Relaxed point defects in Sc4Hf3O12 (P-1)

Each is one defect in a periodic cell, named by the atoms that it adds and removes. Nearby atoms may have rearranged, and its site needn't be the most stable one. Unless it was free, the lattice is the bulk crystal's, which may come from another functional.

Mn in place of one Sc atom (Hf18MnO72Sc23, charge -4, atomic moments summing to 4 μB), loosely relaxed in r2SCAN:
114
Lattice="-7.1892 6.068 -0.0024 1.984 2.3596 -11.8184 -4.0895 -12.127 0.0025" pbc="T T T"
O -2.84 -8.798 -11.446
O -7.818 -1.256 -11.404
O -1.67 -1.246 -11.376
O -4.916 3.314 -11.405
O -2.746 4.781 -11.43
O -3.854 -2.735 -11.337
Sc -5.744 -1.871 -11.158
Sc 0.39 -1.871 -11.163
Sc -0.675 4.089 -11.186
O -5.86 -4.52 -10.769
O -0.821 1.728 -10.774
Hf -4.849 1.315 -10.657
Hf 1.248 1.3 -10.712
O -6.916 1.595 -10.745
Hf -3.85 -4.844 -10.642
O -5.536 5.472 -10.014
O -3.412 -6.691 -9.918
O -4.435 -0.534 -9.913
O -8.461 -3.837 -9.718
Sc -8.818 -1.792 -9.689
Sc -2.662 -1.746 -9.663
Sc -3.76 4.318 -9.681
O -2.441 -3.882 -9.431
O -3.504 2.233 -9.363
O -1.432 3.891 -9.273
O -6.367 -2.253 -9.202
O -0.293 -2.265 -9.213
Hf -6.676 -4.27 -8.869
Hf -7.715 1.803 -8.86
O 0.544 1.33 -8.742
O -7.182 -6.213 -8.568
Hf -1.461 1.916 -8.648
O -4.685 -4.794 -8.462
O -8.006 -0.212 -8.481
O -1.817 -0.17 -8.488
O -5.756 1.302 -8.414
Sc 0.576 -0.677 -8.05
Sc -4.362 -7.092 -7.988
Sc -5.462 -0.791 -8.034
O -2.508 -8.067 -7.78
O -3.664 -1.959 -7.796
O -4.813 4.192 -7.781
Mn -3.199 -9.849 -6.951
O -1.273 -4.12 -6.955
Sc -3.419 -3.875 -7.045
Sc -4.525 2.3 -7.049
O -7.267 -4.209 -6.941
O -2.559 1.859 -6.829
Hf -7.737 -6.439 -6.615
Hf -8.639 -0.696 -6.556
Hf -2.475 -0.588 -6.576
O -5.71 -7.069 -6.393
O -0.473 -1.452 -6.406
O -6.638 -1.376 -6.396
O -4.419 0.106 -6.356
O -3.295 -5.914 -6.323
O -5.502 6.349 -6.333
O -4.892 -3.854 -5.473
O -5.918 2.166 -5.47
Hf -1.625 3.19 -5.501
O -3.697 3.857 -5.464
O -2.643 -2.448 -5.441
O -8.768 -2.328 -5.294
Hf -6.842 -3.167 -5.233
Hf -0.613 -3.122 -5.237
O -4.021 -9.98 -5.034
O -7.969 0.431 -4.863
Sc -4.839 -5.854 -4.819
O -7.012 -5.502 -4.805
Sc -5.842 0.101 -4.82
O -1.886 0.146 -4.806
Sc 0.238 0.107 -4.847
O -4.584 -7.714 -4.058
O -5.601 -1.778 -4.024
O -6.582 4.283 -4.039
Sc -3.792 -2.9 -3.767
Sc -4.734 3.142 -3.808
Sc -2.803 -9.014 -3.715
O -2.357 2.581 -3.463
O -3.533 -4.989 -3.402
O -4.591 1.025 -3.422
O -9.69 -5.061 -3.272
O -1.247 -3.484 -3.303
O -7.413 -3.474 -3.243
Hf -2.596 0.587 -2.986
Hf -7.727 -5.485 -2.885
Hf -1.583 -5.509 -2.946
O -7.942 -7.501 -2.591
O -9.093 -1.407 -2.571
O -2.952 -1.412 -2.607
O -0.708 0.158 -2.35
O -5.796 -5.898 -2.305
O -6.851 0.146 -2.347
Sc -5.602 -8.037 -2.193
Sc -6.541 -1.953 -2.1
Sc -7.546 4.133 -2.144
O -3.833 -9.211 -1.872
O -4.82 -3.16 -1.858
O -5.807 2.905 -1.928
O -2.343 -5.253 -1.053
Hf -10.536 -4.994 -1.134
Hf -4.4 -4.988 -1.069
O -3.403 0.8 -1.102
Hf -5.437 1.084 -1.132
O -8.462 -5.276 -0.995
Sc -8.607 -7.888 -0.622
Sc -9.675 -1.791 -0.612
Sc -3.492 -1.749 -0.61
O -1.463 -2.383 -0.452
O -6.408 5.087 -0.533
O -6.542 -8.528 -0.433
O -4.353 -7.021 -0.375
O -7.585 -2.409 -0.402
O -5.4 -0.957 -0.408

Mn in place of one Sc atom (Hf18MnO72Sc23, charge -3, atomic moments summing to 3.3 μB), loosely relaxed in r2SCAN:
114
Lattice="-7.1892 6.068 -0.0024 1.984 2.3596 -11.8184 -4.0895 -12.127 0.0025" pbc="T T T"
O -2.844 -8.807 -11.44
O -3.844 -2.736 -11.359
O -7.822 -1.269 -11.394
O -1.663 -1.259 -11.389
O -4.906 3.309 -11.397
O -2.726 4.77 -11.408
Sc -5.745 -1.89 -11.163
Sc 0.394 -1.884 -11.168
Sc -0.667 4.092 -11.177
O -5.849 -4.502 -10.774
O -6.912 1.579 -10.753
O -0.83 1.691 -10.778
Hf -3.836 -4.827 -10.679
Hf -4.849 1.298 -10.665
Hf 1.255 1.29 -10.727
O -5.528 5.472 -10.008
O -3.405 -6.673 -9.94
O -4.428 -0.545 -9.92
O -8.457 -3.844 -9.711
Sc -8.829 -1.796 -9.683
Sc -2.66 -1.76 -9.68
Sc -3.767 4.308 -9.678
O -2.431 -3.888 -9.457
O -3.474 2.219 -9.38
O -6.353 -2.262 -9.195
O -0.285 -2.275 -9.217
O -1.352 3.868 -9.217
Hf -6.676 -4.268 -8.875
Hf -7.708 1.79 -8.865
O 0.554 1.351 -8.745
Hf -1.452 1.875 -8.715
O -7.127 -6.235 -8.567
O -4.672 -4.811 -8.455
O -8.023 -0.225 -8.48
O -1.814 -0.179 -8.494
O -5.744 1.296 -8.42
Sc -6.59 5.373 -8.055
Sc -4.353 -6.938 -8.041
Sc -5.444 -0.796 -8.04
O -2.593 -8.049 -7.773
O -3.652 -1.965 -7.803
O -4.78 4.174 -7.78
Sc -4.494 2.284 -7.057
Mn -3.187 -9.921 -6.967
O -1.276 -4.103 -6.968
Sc -3.405 -3.862 -7.03
O -7.263 -4.223 -6.946
O -2.48 1.943 -6.859
Hf -7.7 -6.469 -6.614
Hf -8.645 -0.71 -6.56
Hf -2.46 -0.619 -6.569
O -5.656 -7.184 -6.404
O -0.46 -1.454 -6.403
O -6.628 -1.373 -6.402
O -4.381 0.125 -6.367
O -3.295 -5.9 -6.323
O -5.465 6.321 -6.339
O -4.878 -3.865 -5.467
O -5.907 2.162 -5.48
O -2.634 -2.439 -5.436
Hf -1.673 3.16 -5.363
O -3.7 3.844 -5.43
O -8.759 -2.346 -5.318
Hf -6.824 -3.168 -5.246
Hf -0.604 -3.142 -5.242
O -3.991 -9.946 -5.145
Sc 0.261 0.103 -4.853
O -7.967 0.428 -4.875
Sc -4.82 -5.873 -4.812
O -6.971 -5.547 -4.82
Sc -5.831 0.099 -4.832
O -1.868 0.205 -4.829
O -4.569 -7.729 -4.029
O -5.594 -1.779 -4.033
O -6.589 4.278 -4.038
Sc -3.795 -2.909 -3.768
Sc -4.771 3.142 -3.79
Sc -2.78 -9.014 -3.727
O -3.53 -5.002 -3.393
O -4.578 1.029 -3.429
O -2.325 2.585 -3.446
O -9.689 -5.053 -3.32
O -7.4 -3.491 -3.268
O -1.241 -3.496 -3.307
Hf -1.568 -5.516 -2.951
Hf -2.597 0.568 -2.978
Hf -7.729 -5.499 -2.907
O -7.952 -7.51 -2.589
O -9.062 -1.425 -2.585
O -2.93 -1.42 -2.619
O -0.702 0.16 -2.352
O -5.799 -5.898 -2.315
O -6.842 0.144 -2.349
Sc -5.564 -8.017 -2.151
Sc -6.549 -1.959 -2.116
Sc -7.554 4.127 -2.143
O -3.807 -9.219 -1.88
O -4.811 -3.157 -1.869
O -5.814 2.898 -1.908
O -2.333 -5.272 -1.058
Hf -10.538 -4.999 -1.128
Hf -4.387 -4.988 -1.094
O -3.394 0.795 -1.096
Hf -5.432 1.074 -1.124
O -8.47 -5.272 -1.019
Sc -8.607 -7.894 -0.624
Sc -9.657 -1.806 -0.62
Sc -3.496 -1.767 -0.623
O -1.46 -2.393 -0.452
O -6.408 5.082 -0.526
O -6.544 -8.534 -0.431
O -4.355 -7.035 -0.415
O -7.581 -2.424 -0.409
O -5.4 -0.966 -0.414

Mn in place of one Sc atom (Hf18MnO72Sc23, charge +3, atomic moments summing to 1.1 μB), loosely relaxed in r2SCAN:
114
Lattice="-7.1892 6.068 -0.0024 1.984 2.3596 -11.8184 -4.0895 -12.127 0.0025" pbc="T T T"
O -7.887 -1.052 -11.453
O -2.767 -8.751 -11.416
O -3.82 -2.834 -11.418
O -1.704 -1.196 -11.381
O -4.96 3.3 -11.374
O -2.707 4.75 -11.399
Sc -5.686 -1.969 -11.195
Sc 0.393 -1.759 -11.204
Sc -0.65 4.109 -11.172
O -7.094 1.423 -10.962
O -5.94 -4.47 -10.759
O -0.748 1.699 -10.77
Hf -4.908 1.271 -10.713
Hf 1.29 1.33 -10.712
Hf -3.919 -4.81 -10.592
O -4.459 -0.594 -10.007
O -5.498 5.552 -9.954
O -3.448 -6.654 -9.906
Sc -2.692 -1.747 -9.701
Sc -3.755 4.306 -9.682
Sc -1.698 -7.803 -9.631
O -3.491 2.181 -9.466
O -2.467 -3.868 -9.443
O -8.631 -3.832 -9.427
O -0.223 -2.311 -9.264
O -6.464 -2.246 -9.282
O -1.315 3.805 -9.187
Hf -6.725 -4.259 -8.864
Hf -0.571 -4.27 -8.884
Hf -1.562 1.802 -8.877
O -5.763 1.303 -8.602
O -4.715 -4.749 -8.494
O -8.035 -0.219 -8.478
O -1.854 -0.232 -8.485
O -7.015 -6.265 -8.45
O 0.398 1.311 -8.41
Sc -5.517 -0.789 -8.11
Sc -6.534 5.289 -8.079
Sc -4.484 -6.859 -8.044
O -2.671 -8.008 -7.777
O -3.737 -1.945 -7.811
O -4.757 4.119 -7.795
Sc -4.458 2.228 -7.074
O -1.269 -4.129 -6.982
Sc -9.597 -3.847 -7.029
Sc -3.44 -3.825 -7.03
O -2.324 1.96 -6.966
O -7.461 -4.068 -6.95
Hf -8.682 -0.601 -6.553
Hf -2.531 -0.618 -6.591
Hf -7.655 -6.694 -6.545
O -5.61 -7.376 -6.352
O -3.357 -5.865 -6.374
O -6.648 -1.317 -6.403
O -0.487 -1.314 -6.395
O -4.4 0.192 -6.421
O -5.415 6.247 -6.35
O -4.92 -3.89 -5.478
O -2.648 -2.408 -5.473
O -5.954 2.162 -5.521
O -3.857 -9.955 -5.432
O -8.821 -2.343 -5.395
O -3.685 3.653 -5.447
Hf -0.597 -3.064 -5.293
Hf -1.651 2.965 -5.259
Hf -6.787 -3.076 -5.249
Sc -5.863 0.118 -4.856
O -1.861 0.414 -4.891
Sc -4.818 -5.948 -4.821
O -6.965 -5.63 -4.844
Sc 0.283 0.116 -4.811
O -8.013 0.382 -4.838
O -6.598 4.295 -4.056
O -4.508 -7.838 -4.018
O -5.585 -1.771 -4.04
Sc -2.747 -9.051 -3.782
Sc -3.801 -2.92 -3.8
Sc -4.832 3.141 -3.773
O -3.539 -5.053 -3.396
O -9.71 -5.042 -3.37
O -1.237 -3.476 -3.361
O -4.612 1.033 -3.415
O -7.519 -3.421 -3.325
O -2.285 2.578 -3.335
Hf -2.637 0.541 -2.977
Hf -7.707 -5.501 -2.924
Hf -1.569 -5.39 -2.926
O -2.903 -1.439 -2.657
O -8.006 -7.49 -2.608
O -6.878 0.078 -2.354
O -0.684 0.153 -2.405
O -5.791 -5.921 -2.296
Sc -5.533 -8.018 -2.14
Sc -6.505 -1.996 -2.105
O -9.198 -1.401 -2.14
Sc -7.57 4.123 -2.138
O -3.709 -9.178 -1.853
O -4.799 -3.163 -1.905
O -5.853 2.886 -1.887
Hf -10.562 -5.029 -1.195
O -2.294 -5.001 -1.097
Hf -4.335 -4.943 -1.126
O -3.405 0.737 -1.08
Hf -5.456 1.058 -1.1
O -8.521 -5.228 -1.045
Sc -8.616 -7.906 -0.63
Sc -3.49 -1.733 -0.648
Mn -9.727 -1.909 -0.538
O -6.415 5.102 -0.463
O -6.514 -8.45 -0.394
O -4.096 -7.106 -0.446
O -7.692 -2.47 -0.445
O -1.45 -2.321 -0.438
O -5.439 -1.003 -0.424

Mn in place of one Sc atom (Hf36MnO144Sc47, charge +2, atomic moments summing to 2 μB), relaxed in r2SCAN:
228
Lattice="-0.9508 -8.4246 11.82 8.2224 -12.133 0.004 9.2947 3.6995 11.8183" pbc="T T T"
O 2.496 -3.657 0.44
O 7.483 -11.085 0.541
O 4.414 -6.816 1.057
O 6.999 -9.013 1.882
Mn 8.463 -10.095 2.077
O 8.935 -11.904 2.345
O 3.912 -4.624 2.643
Hf 3.624 -6.623 2.943
Hf 2.667 -0.515 2.952
O 5.626 -7.158 3.342
O 2.234 -2.523 3.314
Sc 5.81 -9.208 3.795
Sc 4.859 -3.16 3.772
O 7.627 -10.348 3.915
O 6.618 -4.336 4.032
O 10.045 -12.505 4.84
Sc 7.926 -12.226 4.805
O 9.053 -6.648 4.832
Sc 6.9 -6.237 4.778
O 2.882 -6.462 4.864
Hf 8.852 -9.01 5.202
Hf 1.646 -2.959 5.236
O 10.867 -9.696 5.375
O 3.677 -3.657 5.421
O 8.008 -14.276 5.458
O 4.708 -9.741 5.451
O 6.965 -8.285 5.466
O 5.97 -2.191 5.468
O 6.453 -12.299 6.333
O 8.686 -10.768 6.324
O 5.407 -6.262 6.323
O 7.701 -4.828 6.342
O 4.38 -0.171 6.31
O 1.523 -4.731 6.377
Hf 10.75 -11.486 6.529
Hf 4.579 -11.521 6.585
Hf 9.726 -5.499 6.554
Hf 3.55 -5.433 6.554
O 9.523 -8.033 6.941
O 2.331 -1.934 6.927
Sc 6.542 -14.354 7.033
Sc 5.479 -8.296 7.045
Sc 11.669 -8.287 7.009
O 3.341 -8.025 6.974
Sc 4.471 -2.22 7.011
O 11.943 -10.182 7.748
O 6.845 -16.247 7.817
O 5.776 -10.191 7.791
O 4.753 -4.12 7.769
Sc 7.571 -11.331 8.047
Sc 6.532 -5.291 8.044
Sc 5.503 0.785 8.041
Sc 0.409 -5.281 8.068
O 7.824 -13.424 8.427
O 10.098 -11.893 8.429
O 6.786 -7.379 8.42
O 12.961 -7.376 8.406
O 5.765 -1.301 8.396
O 3.935 -11.905 8.496
O 0.611 -7.376 8.459
O 9.09 -5.863 8.465
O 2.9 -5.835 8.462
O 8.077 0.206 8.49
Hf 9.807 -13.912 8.845
Hf 8.759 -7.877 8.86
Hf 2.594 -7.849 8.899
Hf 7.727 -1.81 8.863
O 9.526 -15.903 9.189
O 8.484 -9.867 9.192
O 14.647 -9.868 9.197
O 2.291 -9.83 9.245
O 7.441 -3.806 9.181
O 10.692 -8.274 9.434
O 3.504 -2.195 9.43
O 9.655 -2.222 9.444
O 5.568 -14.34 9.458
O 4.524 -8.27 9.456
Sc 5.839 -16.442 9.714
Sc 4.796 -10.378 9.706
Sc 10.95 -10.378 9.675
Sc 3.756 -4.316 9.686
Sc 9.92 -4.325 9.683
O 6.558 -11.573 9.936
O 12.706 -11.573 9.922
O 5.51 -5.516 9.925
O 11.679 -5.512 9.934
O 7.651 -17.616 10.031
Hf 6.979 -13.411 10.687
Hf 5.942 -7.353 10.693
Hf 12.064 -7.353 10.701
Hf -0.223 -7.348 10.737
Hf 4.899 -1.276 10.691
Hf 11.05 -1.302 10.701
O 9.028 -13.751 10.75
O 7.991 -7.669 10.752
O 14.121 -7.644 10.757
O 1.811 -7.516 10.791
O 6.949 -1.578 10.751
Sc 8.906 -16.2 11.155
Sc 1.685 -10.262 11.212
Sc 7.86 -10.233 11.178
Sc 14.001 -10.226 11.171
Sc 6.818 -4.172 11.167
Sc 12.968 -4.164 11.181
O 6.988 -15.445 11.404
O 3.751 -10.858 11.404
O 9.917 -10.87 11.377
O 5.954 -9.399 11.391
O 12.103 -9.399 11.383
O 2.681 -4.802 11.404
O 8.875 -4.781 11.381
O 4.907 -3.334 11.373
O 11.073 -3.332 11.393
O 7.848 1.325 11.425
O 11.676 -13.518 12.248
O 7.705 -12.088 12.247
O 13.855 -12.052 12.245
O 10.614 -7.465 12.247
O 6.675 -6.007 12.228
O 5.497 -13.539 12.258
O 4.488 -7.461 12.254
O 12.799 -5.996 12.256
O 9.579 -1.386 12.253
Sc 14.806 -6.651 12.444
Sc 8.721 -6.619 12.445
O 8.615 -18.162 12.502
Sc 3.585 -12.692 12.472
Sc 9.767 -12.699 12.457
Sc 2.642 -6.625 12.514
Sc 7.687 -0.541 12.45
Hf 11.707 -15.566 12.927
Hf 5.513 -15.519 12.928
O 9.652 -15.239 12.865
Hf 4.496 -9.505 12.931
Hf 10.646 -9.512 12.927
O 2.429 -9.182 12.871
O 8.596 -9.226 12.886
O 14.738 -9.147 12.865
Hf 9.596 -3.433 12.929
O 7.541 -3.141 12.875
Hf 16.77 -9.478 12.971
O 11.045 -11.353 13.707
O 4.905 -11.35 13.705
O 10.004 -5.277 13.7
O 3.969 -5.24 13.691
O 9.012 0.838 13.711
Sc 12.817 -12.531 13.95
Sc 10.739 -0.407 13.948
Sc 6.659 -12.537 13.951
Sc 5.701 -6.485 13.958
Sc 11.748 -6.471 13.955
O 6.922 -14.66 14.193
O 13.06 -14.64 14.23
O 5.891 -8.612 14.208
O 12.053 -8.584 14.175
O 11.012 -2.519 14.178
O 8.068 -6.996 14.426
O 14.249 -6.971 14.434
O 7.076 -0.912 14.429
O 9.136 -13.096 14.457
O 2.239 -7.031 14.497
Hf 8.861 -15.062 14.721
Hf 7.827 -8.996 14.775
Hf 13.962 -8.971 14.77
Hf 6.793 -2.907 14.768
O 8.409 -17.225 14.937
O 16.001 -9.427 15.143
O 10.779 -15.603 15.243
O 7.507 -11.022 15.17
O 13.694 -10.991 15.177
O 3.623 -9.487 15.229
O 9.793 -9.483 15.23
O 6.526 -4.929 15.178
O 12.614 -4.944 15.177
O 8.761 -3.387 15.208
Sc 11.22 -17.653 15.603
Sc 10.048 -11.575 15.597
Sc 16.192 -11.556 15.582
Sc 8.982 -5.491 15.566
O 11.838 -12.726 15.861
O 4.738 -6.663 15.87
O 10.769 -6.671 15.863
O 9.743 -0.592 15.852
Sc 12.126 -14.628 16.602
Sc 4.96 -8.564 16.616
Sc 11.061 -8.561 16.634
Sc 10.04 -2.483 16.613
O 14.266 -14.895 16.701
O 7.079 -8.832 16.697
O 13.208 -8.816 16.681
Hf 6.877 -11.443 17.077
Hf 13.028 -11.408 17.086
Hf 5.885 -5.332 17.091
Hf 11.967 -5.348 17.087
O 8.899 -12.154 17.246
O 12.238 -16.675 17.305
O 15.067 -12.095 17.278
O 11.16 -10.613 17.303
O 7.89 -6.042 17.269
O 10.119 -4.528 17.283
O 10.641 -14.686 18.142
O 12.903 -13.181 18.209
O 9.6 -8.617 18.194
O 5.721 -7.115 18.215
O 11.847 -7.116 18.218
O 8.58 -2.535 18.175
Hf 14.941 -13.874 18.401
Hf 7.747 -7.806 18.398
O 7.547 -10.421 18.769
O 13.7 -10.358 18.776
Sc 8.676 -4.587 18.835
O 6.552 -4.316 18.797
Sc 9.679 -10.67 18.86
O 9.961 -12.575 19.588
O 8.932 -6.469 19.626
Sc 11.747 -13.711 19.876
Sc 10.712 -7.641 19.903
O 14.324 -14.28 20.318
O 10.959 -9.746 20.26
Hf 13.968 -16.295 20.695
Hf 12.93 -10.232 20.702
O 12.669 -12.232 21.028
O 7.65 -4.552 21.375
Sc 7.937 -6.673 21.527
O 9.681 -7.87 21.784
O 12.156 -10.016 22.582
O 14.097 -13.219 23.26
O 9.103 -5.656 23.289

Mn in place of one Sc atom (Hf36MnO144Sc47, atomic moments summing to 3.9 μB), relaxed in r2SCAN:
228
Lattice="-0.9508 -8.4246 11.82 8.2224 -12.133 0.004 9.2947 3.6995 11.8183" pbc="T T T"
O 2.485 -3.652 0.437
O 4.407 -6.839 1.064
O 6.852 -8.976 1.869
Mn 8.603 -10.124 2.22
O 8.911 -12.189 2.341
O 3.913 -4.628 2.63
Hf 3.625 -6.617 2.947
Hf 2.6 -0.543 2.94
O 2.266 -2.569 3.341
O 5.596 -7.106 3.401
Sc 5.838 -9.188 3.74
Sc 4.826 -3.144 3.768
O 7.701 -10.346 3.924
O 6.608 -4.309 4.042
Sc 7.941 -12.251 4.772
Sc 6.893 -6.203 4.789
O 10.059 -12.529 4.866
O 2.868 -6.472 4.871
O 9.036 -6.523 4.865
Hf 8.867 -9.001 5.233
Hf 1.647 -2.977 5.253
O 4.715 -9.74 5.436
O 10.882 -9.712 5.439
O 6.974 -8.268 5.447
O 3.68 -3.675 5.441
O 8.009 -14.289 5.458
O 5.947 -2.182 5.484
O 6.45 -12.303 6.324
O 8.693 -10.788 6.34
O 5.414 -6.251 6.34
O 4.374 -0.179 6.34
O 7.683 -4.772 6.375
O 1.517 -4.749 6.388
Hf 4.585 -11.511 6.568
Hf 10.744 -11.493 6.553
Hf 9.711 -5.46 6.567
Hf 3.549 -5.448 6.57
Sc 6.537 -14.356 7.022
Sc 5.495 -8.297 7.02
Sc 11.666 -8.285 7.034
O 3.361 -8.018 6.966
O 9.527 -8.01 6.955
Sc 4.459 -2.228 7.031
O 2.324 -1.964 6.953
O 6.836 -16.248 7.798
O 5.787 -10.186 7.784
O 11.947 -10.182 7.782
O 4.748 -4.123 7.789
Sc 7.576 -11.343 8.046
Sc 0.393 -5.291 8.074
Sc 6.528 -5.287 8.057
Sc 5.5 0.782 8.058
O 7.822 -13.437 8.406
O 0.641 -7.375 8.395
O 6.791 -7.377 8.409
O 12.957 -7.37 8.416
O 5.756 -1.309 8.418
O 3.95 -11.908 8.481
O 10.1 -11.905 8.455
O 2.908 -5.839 8.484
O 9.082 -5.849 8.479
O 8.051 0.21 8.487
Hf 9.786 -13.933 8.876
Hf 2.585 -7.859 8.895
Hf 8.757 -7.867 8.875
Hf 7.722 -1.807 8.876
O 9.501 -15.923 9.23
O 2.304 -9.851 9.219
O 8.48 -9.859 9.192
O 14.629 -9.861 9.201
O 7.437 -3.799 9.196
O 10.691 -8.27 9.446
O 3.494 -2.205 9.45
O 9.652 -2.214 9.45
O 5.563 -14.338 9.459
O 4.524 -8.272 9.461
Sc 5.846 -16.441 9.703
Sc 4.797 -10.377 9.699
Sc 10.953 -10.378 9.689
Sc 3.748 -4.318 9.707
Sc 9.922 -4.318 9.693
O 6.559 -11.574 9.934
O 12.703 -11.582 9.94
O 5.513 -5.517 9.941
O 11.674 -5.515 9.937
O 7.612 -17.656 9.988
Hf 6.96 -13.409 10.712
Hf 5.923 -7.355 10.715
Hf 12.082 -7.353 10.711
Hf 4.892 -1.286 10.707
Hf 11.049 -1.298 10.709
O 9.012 -13.691 10.759
O 7.98 -7.654 10.76
O 14.125 -7.655 10.763
O 1.793 -7.586 10.777
Hf -0.271 -7.37 10.769
O 6.944 -1.59 10.763
Sc 8.868 -16.324 11.215
Sc 1.685 -10.248 11.192
Sc 7.851 -10.231 11.179
Sc 14.003 -10.232 11.182
Sc 6.813 -4.171 11.178
Sc 12.971 -4.169 11.176
O 6.986 -15.458 11.4
O 3.749 -10.855 11.395
O 9.908 -10.849 11.387
O 5.95 -9.398 11.401
O 12.1 -9.397 11.393
O 2.685 -4.812 11.413
O 8.872 -4.788 11.386
O 4.902 -3.337 11.391
O 11.068 -3.335 11.395
O 7.835 1.292 11.395
O 5.494 -13.518 12.25
O 16.685 -7.509 12.177
O 9.574 -1.393 12.246
O 11.652 -13.52 12.255
O 7.691 -12.061 12.26
O 13.846 -12.068 12.254
O 4.463 -7.458 12.259
O 10.614 -7.459 12.251
O 6.662 -6.003 12.253
O 12.806 -5.998 12.255
O 8.641 -18.2 12.437
Sc 3.591 -12.687 12.467
Sc 9.751 -12.679 12.464
Sc 2.559 -6.642 12.508
Sc 8.715 -6.62 12.463
Sc 14.865 -6.613 12.464
Sc 7.683 -0.539 12.456
Hf 5.511 -15.563 12.934
Hf 11.673 -15.564 12.944
O 9.619 -15.258 12.875
Hf 4.479 -9.502 12.943
Hf 10.637 -9.501 12.933
O 2.423 -9.197 12.872
O 8.586 -9.205 12.886
O 14.711 -9.226 12.893
Hf 9.598 -3.436 12.934
O 7.546 -3.148 12.882
Hf 16.774 -9.475 12.961
O 4.891 -11.345 13.706
O 11.048 -11.338 13.708
O 3.895 -5.252 13.707
O 10.01 -5.275 13.705
O 8.986 0.805 13.703
Sc 10.725 -0.406 13.949
Sc 6.642 -12.537 13.952
Sc 12.803 -12.534 13.952
Sc 5.626 -6.472 13.957
Sc 11.764 -6.475 13.953
O 6.911 -14.646 14.198
O 13.07 -14.636 14.2
O 5.879 -8.585 14.2
O 12.03 -8.584 14.196
O 10.997 -2.515 14.186
O 9.127 -13.059 14.449
O 8.088 -6.994 14.445
O 14.237 -6.997 14.446
O 7.065 -0.92 14.435
O 2.118 -7.032 14.507
Hf 8.847 -15.05 14.754
Hf 7.809 -8.986 14.773
Hf 13.955 -8.984 14.77
Hf 6.779 -2.913 14.769
O 8.541 -17.089 15.112
O 10.812 -15.534 15.224
O 7.486 -11.006 15.169
O 13.657 -11.006 15.176
O 3.621 -9.491 15.223
O 9.774 -9.48 15.231
O 15.949 -9.457 15.191
O 6.472 -4.931 15.172
O 12.613 -4.942 15.167
O 8.745 -3.406 15.22
Sc 11.116 -17.629 15.599
Sc 10.034 -11.569 15.589
Sc 16.186 -11.564 15.579
Sc 8.993 -5.5 15.585
O 11.816 -12.726 15.862
O 4.665 -6.661 15.873
O 10.776 -6.668 15.861
O 9.735 -0.603 15.861
Sc 12.11 -14.619 16.614
Sc 4.913 -8.563 16.611
Sc 11.063 -8.561 16.619
Sc 10.027 -2.496 16.62
O 14.244 -14.885 16.692
O 7.049 -8.835 16.694
O 13.195 -8.838 16.692
Hf 6.856 -11.41 17.078
Hf 13.015 -11.405 17.084
Hf 5.841 -5.339 17.084
Hf 11.974 -5.339 17.082
O 12.202 -16.662 17.303
O 8.888 -12.114 17.257
O 15.052 -12.098 17.268
O 11.151 -10.609 17.302
O 7.861 -6.042 17.265
O 10.112 -4.541 17.292
O 10.625 -14.672 18.161
O 12.887 -13.176 18.209
O 9.588 -8.616 18.17
O 5.7 -7.115 18.215
O 11.846 -7.113 18.207
O 8.553 -2.545 18.167
Hf 14.923 -13.874 18.395
Hf 7.727 -7.812 18.394
O 7.536 -10.391 18.778
O 13.698 -10.377 18.777
O 6.505 -4.31 18.78
Sc 9.67 -10.658 18.852
Sc 8.639 -4.591 18.859
O 9.955 -12.553 19.601
O 8.929 -6.49 19.608
Sc 11.738 -13.709 19.878
Sc 10.706 -7.648 19.884
O 10.961 -9.743 20.241
O 14.303 -14.276 20.311
Hf 13.969 -16.294 20.705
Hf 12.93 -10.231 20.697
O 12.638 -12.22 21.011
O 7.684 -4.575 21.258
Sc 7.942 -6.677 21.523
O 9.688 -7.884 21.762
O 12.151 -10.017 22.581
O 14.071 -13.204 23.2
O 9.091 -5.708 23.232
